Relaxed surfaces of MoPd2 (Immm)

Miller indices refer to the conventional cell with roughly a = 2.8 Å, b = 3.9 Å, c = 8.3 Å. A slab's termination, or an adsorbate's site, needn't be the most stable one. Unless it was free, the lattice is the bulk crystal's, which may come from another functional.

A (110) slab (7 Mo and 14 Pd atoms), relaxed in r2SCAN with the first 9 atoms held:
21
Lattice="4.7556 0 0 -2.3263 4.1478 0 0 0 28.0864" pbc="T T F"
Pd 3.947 1.307 11.792
Mo 1.578 2.695 11.792
Pd -0.791 4.082 11.792
Pd 2.325 1.281 14.043
Pd -0.019 2.654 14.043
Mo 2.367 4.042 14.043
Mo 0.727 1.241 16.294
Pd 3.114 2.629 16.294
Pd 0.77 4.002 16.294
Pd 2.417 1.368 7.224
Pd 0.011 2.777 7.224
Mo 0.042 0.071 7.463
Mo 0.719 1.228 9.377
Pd 3.141 2.64 9.549
Pd 0.766 4.031 9.549
Pd 3.92 1.296 18.537
Pd -0.787 4.053 18.537
Mo 1.586 2.707 18.709
Mo 2.263 3.865 20.624
Pd 2.294 1.159 20.863
Pd -0.112 2.568 20.863

A (001) slab (4 Mo and 8 Pd atoms), relaxed in r2SCAN:
12
Lattice="2.7395 0 0 0 3.9497 0 0 0 29.6073" pbc="T T F"
Pd 0 0 7.353
Mo 1.37 1.975 8.669
Pd 0 0 10.038
Pd 1.37 1.975 11.398
Mo 0 0 12.752
Pd 1.37 1.975 14.109
Pd 0 0 15.499
Mo 1.37 1.975 16.855
Pd 0 0 18.21
Pd 1.37 1.975 19.569
Mo 0 0 20.939
Pd 1.37 1.975 22.255

A (013) slab (7 Mo and 14 Pd atoms), relaxed in r2SCAN:
21
Lattice="2.7395 0 0 1.3698 7.207 0 0 0 28.0895" pbc="T T F"
Pd 2.74 1.654 7.297
Pd 1.37 4.105 7.271
Mo 2.74 6.48 7.444
Mo 1.37 2.518 9.502
Pd 2.74 4.901 9.549
Pd 2.74 0.123 9.591
Pd 1.37 0.97 11.816
Pd 2.74 3.37 11.773
Mo 1.37 5.767 11.799
Mo 2.74 1.821 14.045
Pd 1.37 4.218 14.043
Pd 2.74 6.63 14.046
Pd 2.74 0.272 16.317
Pd 1.37 2.671 16.273
Mo 2.74 5.081 16.291
Pd 2.74 3.518 18.498
Pd 1.37 5.947 18.54
Mo 1.37 1.123 18.588
Mo 1.37 4.368 20.646
Pd 2.74 1.988 20.792
Pd 2.74 6.743 20.818

A (015) slab (10 Mo and 20 Pd atoms), relaxed in r2SCAN:
30
Lattice="2.7395 0 0 1.3698 10.6931 0 0 0 29.2146" pbc="T T F"
Pd 1.37 9.646 7.37
Mo 2.74 7.341 7.952
Pd 1.37 4.967 8.252
Pd 2.74 2.549 8.783
Mo 1.37 0.233 9.329
Pd 1.37 8.589 9.889
Pd 2.74 6.2 10.324
Mo 1.37 3.863 10.756
Pd 2.74 1.546 11.328
Pd 2.74 9.903 11.865
Mo 1.37 7.526 12.346
Pd 2.74 5.173 12.813
Pd 1.37 2.838 13.345
Mo 2.74 0.505 13.859
Pd 2.74 8.851 14.361
Pd 1.37 6.484 14.854
Mo 2.74 4.137 15.355
Pd 1.37 1.805 15.869
Pd 1.37 10.163 16.401
Mo 2.74 7.81 16.868
Pd 1.37 5.433 17.349
Pd 2.74 3.097 17.887
Mo 1.37 0.78 18.458
Pd 1.37 9.136 18.891
Pd 2.74 6.747 19.326
Mo 1.37 4.41 19.886
Pd 2.74 2.094 20.431
Pd 2.74 10.369 20.962
Mo 1.37 7.995 21.263
Pd 2.74 5.69 21.845
